Relaxed structures: amorphous In67Ga14Zn11Al8 oxide

A learned potential made each cell by melting and quenching, and DFT then relaxed it at 0 K.

A cell of the glass, with its volume free (Al3Ga6In27O58Zn4), relaxed in r2SCAN+rVV10:
98
Lattice="10.809 0 0 0 10.809 0 0 0 10.809" pbc="T T T"
O 1.438 6.967 0.094
Ga 1.165 2.418 0.184
O 3.87 5.494 0.252
O 6.806 5.939 0.358
Al 6.017 1.701 0.491
O 7.76 1.421 0.725
In 8.507 9.901 0.728
O 3.868 8.557 0.86
In 1.726 8.879 0.907
O 6.656 9.015 1.036
In 0.897 5.116 1.088
O 4.866 0.592 1.228
O 5.526 3.215 1.198
O 1.951 0.139 1.263
O 10.226 3.537 1.443
Ga 8.67 2.637 1.772
O 1.843 2.831 1.875
In 4.092 6.676 1.871
In 8.163 5.926 1.967
O 10.173 6.307 1.964
O 9.323 9.14 2.469
Zn 5.506 9.753 2.461
O 7.72 3.993 2.592
O 2.236 5.813 2.595
In 3.111 1.199 2.731
O 9.449 1.323 2.862
Ga 5.858 3.578 2.959
O 1.424 8.718 3.036
In 0.008 10.349 3.196
In 0.26 2.723 3.328
O 5.066 5.237 3.389
In 0.527 6.781 3.621
O 4.747 7.808 3.562
O 3.899 2.932 3.651
O 7.384 6.871 3.651
O 7.013 10.216 3.842
O 4.133 10.482 3.836
O 1.313 0.985 4.062
O 6.462 2.22 4.129
Al 5.797 6.565 4.327
O 0.603 4.514 4.439
In 2.83 4.803 4.385
In 8.413 8.587 4.367
In 3.047 8.744 4.56
In 8.196 1.126 4.709
O 9.668 10.342 5.05
O 2.152 6.826 5.128
O 10.069 7.451 5.076
O 9.937 2.344 5.283
In 4.825 2.372 5.427
In 5.75 10.183 5.495
Ga 10.269 4.075 5.928
O 5.428 6.166 6
In 0.357 0.683 6.088
O 1.656 9.576 6.077
O 3.447 3.879 6.172
O 7.193 8.609 6.164
O 4.348 8.869 6.307
O 8.711 4.857 6.374
In 0.688 7.746 6.548
O 7.201 0.538 6.677
O 4.496 0.815 6.659
O 6.113 3.359 6.821
Ga 4.899 4.798 7.108
Zn 5.735 7.672 7.266
O 0.541 3.856 7.387
Al 7.589 4.123 7.457
In 3.191 10.141 7.541
O 1.777 1.057 7.585
In 8.326 9.658 7.637
O 9.782 0.582 7.755
O 10.228 8.764 7.964
Zn 5.875 1.121 8.092
In 2.308 3.076 8.114
O 1.207 6.635 8.203
O 6.548 5.202 8.486
O 3.847 4.52 8.619
O 8.597 3.439 8.724
O 4.505 7.453 8.799
Zn 10.303 4.442 8.914
O 7.18 8.036 8.859
O 4.847 10.405 9.063
In 0.357 10.608 9.113
In 8.694 1.578 9.379
In 2.888 6.349 9.393
O 2.174 9.65 9.416
Ga 7.571 6.379 9.524
O 5.933 2.265 9.629
In 10.651 7.52 9.599
O 7.938 10.494 9.574
O 9.344 5.969 9.727
O 2.712 2.067 9.956
O 1.063 4.126 10.074
In 5.383 4.35 10.235
In 5.52 8.676 10.15
O 10.571 1.383 10.38
In 3.45 0.239 10.506
O 10.503 9.288 10.767

A cell of the glass, with its volume free (Al3Ga6In27O59Zn5), relaxed in r2SCAN+rVV10:
100
Lattice="10.9028 0 0 0 10.9028 0 0 0 10.9028" pbc="T T T"
O 4.918 0.355 0.099
O 7.497 2.159 0.246
O 8.391 7.19 0.304
O 10.567 1.976 0.509
O 2.744 2.241 0.624
O 0.313 7.278 0.597
In 2.379 6.66 0.766
O 2.792 8.866 0.844
Al 6.73 3.643 0.936
O 4.419 6.029 0.852
In 8.558 9.279 0.86
In 6.381 6.918 1.035
In 2.879 0.131 1.141
In 9.728 5.821 1.2
O 6.318 9.044 1.346
Ga 9.045 2.141 1.508
In 6.158 0.847 1.659
O 1.606 4.828 1.665
O 8.289 0.285 1.787
O 5.45 2.986 2.022
O 8.236 3.871 1.968
In 0.634 8.935 2.018
In 3.242 3.589 2.184
O 1.267 10.857 2.443
O 9.546 8.766 2.642
O 4.236 0.037 2.846
O 7.072 6.569 2.994
O 1.691 7.417 2.951
O 9.897 5.735 3.232
O 9.596 2.094 3.344
Zn 0.934 5.669 3.313
In 5.397 9.159 3.307
O 6.668 1.362 3.598
O 1.895 2.833 3.62
O 4.287 7.496 3.643
In 0.574 1.287 3.895
Al 5.629 2.85 3.89
O 4.34 4.202 3.88
In 8.483 0.198 3.957
In 8.956 4.03 4.134
In 5.472 5.875 4.092
In 8.729 7.484 4.108
O 7.358 9.197 4.341
O 6.949 3.742 4.815
In 3.475 0.287 4.888
In 2.577 7.627 4.886
O 10.3 10.877 4.926
O 1.337 5.753 5.19
O 4.78 1.99 5.303
O 2.007 9.628 5.25
O 4.98 9.852 5.362
In 1.65 3.663 5.534
O 10.365 8.089 5.469
O 8.699 5.802 5.596
O 10.426 3.357 5.686
O 1.921 1.397 5.891
Al 6.657 9.889 5.868
O 7.667 0.394 5.985
Zn 6.905 2.042 5.963
O 5.829 6.416 5.985
Ga 0.265 9.675 5.993
In 10.507 6.335 6.536
O 3.102 4.029 6.898
In 7.099 5.185 6.932
O 3.109 7.342 6.856
Ga 4.363 2.757 6.98
O 6.769 8.914 7.256
O 6.151 3.157 7.389
In 5.099 7.548 7.588
In 10.199 3.267 7.788
O 0.535 5.05 7.822
O 0.414 10.088 7.842
In 1.958 0.686 7.912
O 3.914 1.402 8.135
In 2.553 5.705 8.12
O 8.403 4.25 8.263
O 9.696 7.562 8.261
O 8.962 1.622 8.524
O 4.65 5.716 8.549
Ga 7.993 8.309 8.478
O 7.138 6.676 8.556
O 0.777 2.185 8.884
In 7.244 2.636 9.12
O 4.732 8.754 9.268
O 2.084 7.503 9.446
In 0.172 8.291 9.559
Zn 8.41 5.658 9.682
In 10.323 0.674 9.75
O 7.815 9.638 9.782
O 2.3 10.717 9.848
Ga 3.067 9.03 9.889
Zn 4.028 1.855 10.013
O 2.649 4.758 10.085
O 5.38 3.223 10.19
Ga 4.667 4.957 10.181
Zn 5.957 9.838 10.196
O 10.084 4.677 10.459
In 1.009 3.523 10.719
O 10.468 9.829 10.838
O 6.742 5.125 10.901

A cell of the glass, with its volume free (Al4Ga5In27O58Zn4), relaxed in r2SCAN+rVV10:
98
Lattice="10.7282 0 0 0 10.7282 0 0 0 10.7282" pbc="T T T"
O 5.9 2.94 0
O 6.322 7.771 0.003
O 6.576 0.479 0.134
In 9.092 7.428 0.26
O 1.73 10.074 0.339
In 2.242 8.065 0.397
In 1.136 5.219 0.489
In 5.44 9.58 0.814
Zn 2.942 0.75 0.925
In 4.3 3.915 0.896
O 8.811 9.372 0.894
O 10.047 2.654 1.464
O 4.069 8.206 1.508
Zn 0.138 0.653 1.609
O 7.987 6.332 1.585
Ga 6.208 6.955 1.721
Zn 6.271 1.544 1.801
O 4.568 0.543 1.933
O 2.439 4.391 1.926
In 8.658 4.392 1.901
O 5.255 5.439 2.09
O 10.578 5.276 2.239
O 1.769 1.536 2.393
O 1.747 7.673 2.461
O 7.484 2.798 2.582
O 6.588 8.602 2.589
Al 8.313 9.502 2.634
O 4.506 3.104 3.008
In 0.876 3.433 2.978
O 7.223 0.18 3.101
Al 3.324 8.178 3.091
O 9.801 10.718 3.089
In 3.631 5.031 3.638
O 9.313 8.306 3.626
In 3.343 1.323 3.768
In 0.377 6.779 3.763
O 3.594 9.73 3.888
In 8.63 1.524 4.017
O 7.964 5.006 3.988
In 6.301 3.701 4.073
O 4.024 7.006 4.156
O 10.235 2.914 4.381
O 1.677 5.195 4.44
Zn 8.243 6.869 4.384
In 5.73 9.986 4.493
In 10.343 9.818 4.997
O 4.889 1.197 5.148
O 1.532 0.224 5.195
O 1.284 8.275 5.189
O 2.534 2.83 5.354
O 4.964 4.598 5.427
O 6.811 7.602 5.372
O 7.539 2.643 5.512
O 9.959 6.277 5.511
Ga 2.645 9.541 5.608
In 9.106 4.279 5.67
O 7.328 10.294 5.715
O 9.632 0.878 6.01
In 5.034 6.817 5.995
In 0.728 1.929 6.17
O 4.31 9.127 6.272
In 4.393 2.73 6.488
In 1.861 4.859 6.485
O 9.743 8.939 6.862
O 0.048 3.776 6.959
In 7.691 8.65 6.998
In 7.714 1.146 7.077
O 3.382 6.376 7.147
In 0.573 7.689 7.095
O 8.071 4.632 7.511
O 1.925 9.271 7.782
O 3.301 3.947 7.869
O 5.925 7.781 7.906
O 5.768 2.086 8.047
O 1.736 1.631 8.088
O 0.882 6.003 8.116
In 4.087 8.868 8.312
O 7.556 10.193 8.379
In 9.783 5.148 8.553
Al 3.774 5.715 8.809
O 8.464 2.051 9.051
In 6.996 3.724 9.088
O 5.583 5.409 9.14
O 8.384 6.943 9.069
In 1.264 10.692 9.135
Ga 2.293 3.081 9.189
Al 6.578 6.881 9.249
O 3.449 7.36 9.581
Ga 5.19 1.37 9.743
O 4.349 10.38 9.705
O 0.604 3.687 9.818
In 8.425 0.04 10.076
O 2.975 4.839 10.164
O 10.402 0.775 10.32
Ga 9.818 2.664 10.307
O 3.422 2.142 10.361
O 8.791 4.356 10.354
O 0.389 7.076 10.637

A cell of the glass, with its volume free (Al3Ga6In27O59Zn5), relaxed in r2SCAN+rVV10:
100
Lattice="10.8391 0 0 0 10.8391 0 0 0 10.8391" pbc="T T T"
O 2.214 0.415 0.094
O 2.144 3.087 0.118
O 5.117 2.144 0.337
O 10.394 0.918 0.429
In 0.902 7.417 0.532
O 7.824 2.472 0.636
In 6.386 0.595 0.737
O 4.889 5.061 0.699
Zn 9.107 9.82 0.717
In 3.5 9.718 0.787
In 8.463 6.877 1.254
In 2.947 4.552 1.467
O 4.377 7.888 1.525
In 1.108 1.93 1.551
O 9.863 8.4 1.885
O 1.851 8.816 1.858
O 7.451 10.148 2.042
In 8.701 3.321 2.326
O 1.424 6.043 2.261
O 4.676 10.684 2.288
O 9.166 5.347 2.478
Zn 5.872 5.436 2.504
O 6.884 7.078 2.57
O 2.834 2.879 2.742
O 0.045 3.3 2.787
In 5.82 8.819 2.881
O 6.786 3.812 3.121
In 2.93 7.311 3.105
O 1.281 0.583 3.234
O 9.138 1.403 3.203
O 4.012 5.487 3.224
In 0.347 9.471 3.213
In 3.705 1.197 3.559
In 10.818 5.335 3.678
Ga 8.081 10.823 3.74
In 10.765 1.923 4.449
O 6.731 1.066 4.478
O 1.535 8.22 4.521
O 4.306 8.265 4.455
O 9.555 9.732 4.542
O 6.916 9.393 4.622
Ga 6.44 2.879 4.654
In 3.363 4.193 4.702
O 4.626 2.592 4.912
O 1.593 5.326 5.13
O 9.874 6.632 5.304
O 3.864 0.065 5.366
O 1.818 2.783 5.43
In 8.346 8.083 5.377
Ga 2.823 9.328 5.414
O 10.158 3.927 5.464
O 1.427 10.519 5.95
O 7.022 6.601 5.964
In 5.879 10.697 5.972
O 9.83 1.202 6.169
O 7.26 3.503 6.152
In 8.532 5.114 6.226
O 4.306 5.222 6.321
In 5.039 7.19 6.291
Al 0.854 4.082 6.379
In 1.172 7.008 6.38
In 10.365 10.048 6.668
In 2.346 1.352 6.795
O 3.062 8.121 6.862
O 5.569 9.007 7.346
O 8.532 9.1 7.337
O 0.266 8.325 7.595
O 6.465 0.689 7.729
O 0.759 2.826 7.727
O 0.904 5.35 7.655
Al 10.164 1.836 7.754
Zn 7.053 2.482 7.803
Ga 4.674 4.59 8.012
O 3.312 0.52 8.334
O 8.714 5.724 8.272
O 0.054 0.389 8.462
O 3.282 3.47 8.488
In 3.838 9.364 8.484
O 8.798 2.322 8.683
O 5.056 6.412 8.669
O 6.164 3.888 8.802
In 7.038 9.807 8.838
In 9.584 7.789 8.856
Zn 6.939 6.269 9.166
In 1.357 4.24 9.375
In 3.586 1.872 9.893
Ga 9.206 4.87 9.908
O 7.722 8.027 9.919
O 2.877 8.422 10.025
Ga 0.635 10.691 10.093
O 5.225 10.081 10.213
O 8.118 0.147 10.279
O 10.717 9.049 10.311
Al 9.074 1.827 10.382
O 10.267 3.489 10.383
O 10.085 6.441 10.512
In 4.144 6.768 10.53
O 2.227 5.825 10.58
Zn 6.241 3.742 10.803
O 7.619 5.277 10.815

A cell of the glass, with its volume free (Al3Ga6In27O58Zn4), relaxed in r2SCAN+rVV10:
98
Lattice="10.7515 0 0 0 10.7515 0 0 0 10.7515" pbc="T T T"
In 1.405 6.597 0.149
O 5.197 9.869 0.122
O 4.249 2.163 0.324
In 3.182 9.264 0.286
O 7.96 9.183 0.45
O 5.149 7.094 0.5
O 6.628 3.87 0.677
O 10.462 7.686 0.676
O 9.26 2.164 0.941
In 0.494 1.416 0.951
O 7.75 6.411 1.138
In 8.496 0.249 1.194
In 2.803 3.606 1.249
O 1.767 10.516 1.251
In 5.369 0.911 1.443
In 6.439 8.339 1.519
O 1.43 5.214 1.592
In 5.673 5.503 1.755
O 2.734 7.989 2.024
In 9.64 6.379 2.164
In 8.034 3.2 2.426
O 7.136 1.196 2.58
O 1.456 2.449 2.63
O 9.764 4.364 2.605
In 0.893 9.206 2.63
O 10.033 10.634 2.599
O 3.921 4.729 2.708
O 5.381 9.89 2.736
O 4.483 1.809 3.23
O 5.81 7.213 3.234
In 2.153 6.106 3.325
O 6.763 4.641 3.458
O 0.383 7.344 3.47
In 4.048 8.617 3.744
Ga 0.092 3.327 3.752
O 8.471 6.876 3.777
O 2.293 10.005 4.069
In 2.644 1.39 4.22
O 9.037 2.508 4.314
In 4.992 3.782 4.298
In 5.867 0.43 4.414
Al 6.907 6.372 4.442
O 1.177 4.646 4.545
In 9.464 0.444 4.571
O 3.347 6.981 4.793
O 0.631 1.792 5.048
In 9.788 7.458 5.244
O 10.33 9.474 5.309
O 6.146 2.363 5.381
O 7.632 10.613 5.436
O 3.391 3.157 5.515
O 5.417 9.122 5.531
O 5.663 5.631 5.613
O 3.977 0.473 5.734
Zn 1.359 9.914 5.864
O 7.634 7.45 6.017
Ga 2.107 4.368 6.106
Al 4.286 6.565 6.238
In 7.906 2.928 6.27
O 8.48 4.854 6.471
Ga 7.107 9.149 6.495
O 0.22 6.464 6.557
Al 0.329 1.966 6.802
O 2.558 8.807 6.817
Ga 4.204 9.559 6.94
In 4.823 1.899 7.013
O 3.035 5.633 7.122
O 9.387 1.825 7.248
O 1.115 0.535 7.327
O 0.924 3.552 7.312
Zn 7.165 6.063 7.36
O 4.856 7.613 7.579
In 10.051 5.087 7.878
In 1.608 7.308 7.85
O 6.662 2.535 8.132
O 5.109 10.73 8.058
O 7.525 9.335 8.342
O 3.688 2.805 8.439
O 0.147 8.691 8.624
O 8.676 6.57 8.811
O 6.165 5.298 8.892
Ga 0.772 10.388 8.891
Zn 2.164 4.044 9.039
O 0.971 5.627 9.118
In 8.668 1.914 9.304
O 9.2 3.884 9.389
In 4.523 6.537 9.371
Ga 6.309 10.293 9.389
O 2.541 10.412 9.41
Zn 3.012 1.434 9.669
In 5.375 3.41 9.676
O 2.745 7.648 9.726
In 9.163 8.374 9.688
O 10.156 0.375 9.963
In 7.874 5.217 10.217
O 3.684 4.791 10.309
O 7.088 0.94 10.351
O 1.619 2.666 10.443

A cell of the glass, with its volume free (Al3Ga5In28O59Zn5), relaxed in r2SCAN+rVV10:
100
Lattice="10.8728 0 0 0 10.8728 0 0 0 10.8728" pbc="T T T"
O 6.092 4.259 0.076
O 1.093 1.62 0.465
O 8.234 6.751 0.468
In 6.645 8.139 0.6
O 4.65 0.902 0.699
In 0.547 4.339 0.764
In 3.49 6.714 0.832
Al 2.922 1.426 0.942
O 10.115 9.251 0.96
O 2.604 10.402 1.029
O 7.188 10.056 1.14
O 10.862 6.341 1.415
In 8.494 2.799 1.473
O 5.539 6.585 1.74
Ga 6.039 4.772 1.829
O 2.324 4.981 1.82
In 5.901 0.419 2.275
O 9.366 1.088 2.294
O 10.387 3.526 2.405
In 8.887 10.007 2.42
O 6.518 2.383 2.533
In 9.042 6.246 2.473
O 2.676 1.892 2.601
O 7.745 4.642 2.578
In 0.476 1.594 2.72
O 3.088 7.497 2.671
In 2.681 9.598 2.956
O 4.931 4.559 3.318
In 1.257 6.536 3.286
O 4.703 9.876 3.252
O 0.785 10.474 3.333
O 8.938 8.168 3.363
In 2.954 3.681 3.56
In 4.743 6.624 3.93
O 7.224 10.58 3.888
O 10.297 5.921 4.142
In 6.446 3.226 4.437
O 6.42 7.727 4.396
O 0.922 2.654 4.557
O 1.692 8.396 4.572
O 2.234 5.298 4.682
Ga 5.883 9.479 4.739
In 10.181 3.959 4.812
Ga 0.327 9.658 5.005
Ga 8.29 8.017 5.08
O 8.433 2.899 5.203
O 3.752 2.712 5.263
O 10.048 0.222 5.478
In 8.077 0.654 5.569
O 3.957 6.995 5.836
O 6.249 1.607 5.936
O 4.558 10.018 5.924
In 1.982 1.681 6.006
O 5.709 4.448 5.953
O 10.115 8.414 6.004
O 7.469 9.338 6.232
Al 2.666 5.843 6.293
O 8.378 6.599 6.3
In 2.915 8.793 6.373
O 1.513 10.48 6.365
O 10.743 4.884 6.678
Al 4.431 3.424 6.816
Ga 10.467 6.728 6.81
Zn 7.031 5.354 6.906
O 1.545 6.999 7.123
In 5.002 0.608 7.269
O 3.24 4.608 7.383
In 10.433 0.182 7.543
Zn 7.365 2.589 7.529
O 3.33 1.879 7.594
O 0.398 2.124 7.691
O 8.347 0.928 7.772
In 7.976 8.025 7.911
O 8.219 4.212 8.118
O 5.558 2.987 8.204
O 3.659 8.647 8.336
In 10.269 3.929 8.465
O 6.582 6.448 8.567
O 9.754 6.958 8.642
Zn 4.919 7.292 8.904
Zn 2.102 7.454 8.923
O 5.596 0.243 9.174
In 1.841 1.983 9.226
Zn 3.134 4.388 9.338
O 2.125 10.815 9.286
O 10.025 10.304 9.369
O 1.15 4.097 9.62
O 7.437 8.921 9.614
O 3.476 6.169 9.748
In 7.931 0.03 9.768
In 7.707 5.162 9.944
In 3.935 10.067 10.065
In 5.536 2.295 10.205
O 3.41 2.761 10.475
O 1.373 8.091 10.504
O 9.446 4.096 10.625
In 10.195 7.568 10.628
O 7.566 1.837 10.677
O 4.713 8.306 10.782
In 0.756 10.241 10.818
